Relaxed surfaces of Sr2CdBi2 (Cmc21)

Miller indices refer to the conventional cell with roughly a = 4.8 Å, b = 18.2 Å, c = 8.2 Å. A slab's termination, or an adsorbate's site, needn't be the most stable one. Unless it was free, the lattice is the bulk crystal's, which may come from another functional.

A (001) slab (8 Bi, 4 Cd and 8 Sr atoms), relaxed in r2SCAN+rVV10 with the first 8 atoms held:
20
Lattice="4.8662 0 0 -2.4331 9.101 0 0 0 29.8489" pbc="T T F"
Sr 0 3.687 12.981
Bi 2.433 1.257 13.352
Bi 2.433 5.939 13.492
Cd 0 7.4 14.279
Sr 0 0.421 15.57
Sr 2.433 5.414 16.915
Bi 0 7.844 17.287
Bi 0 3.162 17.427
Sr 0 0.445 7.715
Bi 0 7.931 9.172
Bi 0 3.166 9.483
Sr 2.433 5.47 9.817
Cd 2.433 1.703 10.392
Sr 2.433 8.762 11.659
Cd 2.433 1.767 18.352
Sr 2.433 8.763 19.477
Bi 2.433 5.674 20.65
Sr 0 3.417 20.895
Cd 0 7.151 21.249
Bi 2.433 1.047 21.283

A (001) slab (16 Bi, 8 Cd and 16 Sr atoms), relaxed in r2SCAN+rVV10 with the first 18 atoms held:
40
Lattice="9.4206 0 0 2.5136 9.4021 0 0 0 31.1393" pbc="T T F"
Sr 4.818 3.749 12.981
Sr 6.075 8.45 12.981
Bi 1.843 2.026 13.352
Bi 3.099 6.727 13.352
Bi 6.366 0.817 13.492
Bi 7.622 5.518 13.492
Cd 8.406 2.79 14.279
Cd 9.663 7.491 14.279
Sr 1.664 4.592 15.57
Sr 2.921 9.293 15.57
Sr 5.859 0.952 16.915
Sr 7.116 5.653 16.915
Bi 8.835 2.675 17.287
Bi 10.092 7.376 17.287
Bi 4.312 3.884 17.427
Bi 5.569 8.585 17.427
Cd 2.271 1.911 18.214
Cd 3.528 6.612 18.214
Sr 2.826 9.297 7.796
Bi 8.86 2.641 9.286
Bi 10.083 7.405 9.313
Bi 4.298 3.899 9.624
Sr 7.176 5.591 9.588
Bi 5.546 8.581 9.557
Sr 5.905 0.984 9.739
Cd 2.213 1.953 10.176
Cd 3.436 6.611 10.193
Sr 10.384 4.778 11.476
Sr 9.094 0.088 11.623
Sr 9.124 0.082 19.448
Sr 10.274 4.803 19.398
Bi 6.142 0.88 20.714
Sr 4.707 3.849 20.756
Sr 5.912 8.437 20.84
Cd 9.523 7.63 21.339
Bi 1.747 2.053 21.368
Cd 8.244 2.715 21.368
Bi 2.967 6.764 21.38
Bi 7.563 5.526 21.863
Sr 10.533 4.73 23.147

A (021) slab (12 Bi, 6 Cd and 12 Sr atoms), relaxed in r2SCAN+rVV10 with the first 10 atoms held:
30
Lattice="4.8662 0 0 -2.4331 12.0316 0 0 0 31.4225" pbc="T T F"
Bi 0 3.598 13.653
Sr 0 0.31 14.041
Cd 0 9.893 14.453
Bi 2.433 8.272 14.813
Cd 2.433 3.008 15.204
Sr 0 6.234 15.899
Bi 2.433 0.164 16.437
Sr 0 2.246 17.569
Sr 2.433 10.115 17.746
Bi 2.433 4.639 17.77
Bi 2.433 10.157 7.65
Sr 2.433 6.863 8.271
Bi 2.433 3.223 8.619
Cd 0 9.894 9.132
Cd 0 4.393 9.536
Sr 0 0.854 9.648
Bi 0 7.066 10.64
Sr 2.433 9.223 11.524
Bi 0 11.567 11.839
Sr 2.433 5.118 12.027
Bi 0 8.628 19.577
Sr 0 5.42 20.031
Cd 2.433 2.949 20.36
Bi -0.001 1.258 20.69
Cd 2.433 8.527 21.245
Sr 0 11.197 21.865
Bi 2.433 5.194 22.609
Sr 0 3.081 23.337
Sr 0 7.597 23.622
Bi 2.433 9.851 23.846

A (130) slab (12 Bi, 6 Cd and 12 Sr atoms), relaxed in r2SCAN+rVV10:
30
Lattice="7.8696 0 0 0 11.6665 0 0 0 26.2608" pbc="T T F"
Sr 4.041 9.291 7.851
Bi 5.652 6.53 8.393
Cd 2.764 6.091 8.62
Sr 5.173 3.169 9.11
Bi 1.718 3.475 9.137
Bi 5.741 11.598 9.288
Sr 1.189 0.287 9.978
Bi 1.677 8.547 9.995
Cd 6.593 8.917 10.153
Sr 7.834 5.74 10.938
Sr 3.974 6.47 11.616
Cd 2.613 3.219 11.962
Bi 5.617 3.608 12.4
Sr 5.289 0.145 12.656
Bi 5.915 8.562 13.107
Bi 1.98 0.572 13.154
Sr 1.355 8.989 13.605
Bi 1.682 5.526 13.861
Cd 6.548 5.915 14.299
Sr 0.039 2.664 14.645
Sr 3.9 3.394 15.323
Cd 2.658 0.216 16.108
Bi 5.612 0.587 16.265
Sr 5.124 8.847 16.282
Bi 1.806 9.202 16.973
Bi 5.653 5.659 17.124
Sr 1.238 5.965 17.151
Cd 6.698 3.043 17.641
Bi 1.717 2.604 17.868
Sr 0.106 11.509 18.41

A (011) slab (12 Bi, 6 Cd and 12 Sr atoms), relaxed in r2SCAN+rVV10 with the first 12 atoms held:
30
Lattice="4.8662 0 0 0 19.8303 0 0 0 25.974" pbc="T T F"
Sr 0 13.852 11.051
Bi 2.433 4.621 11.312
Cd 0 6.275 11.455
Sr 0 2.351 11.736
Sr 2.433 8.735 11.797
Sr 0 17.877 12.131
Bi 2.433 11.988 12.414
Bi 2.433 0.268 13.041
Cd 0 10.959 13.716
Bi 0 7.876 14.039
Sr 2.433 5.499 14.662
Bi 0 16.098 14.923
Bi 0 13.091 7.461
Sr 0 17.109 8.234
Cd 2.433 14.327 8.357
Sr 2.433 6.291 8.569
Sr 2.433 10.906 8.675
Bi 0 0.536 8.755
Bi 0 8.419 9.169
Cd 2.433 19.521 10.038
Bi 2.433 16.3 10.414
Cd 2.433 17.825 15.098
Sr 2.433 13.694 15.322
Sr 0 0.451 15.425
Sr 2.433 9.663 15.933
Bi 0 3.74 16.076
Bi 0 11.756 16.596
Cd 2.433 2.459 16.92
Bi 2.433 19.398 17.723
Sr 0 17.29 17.949
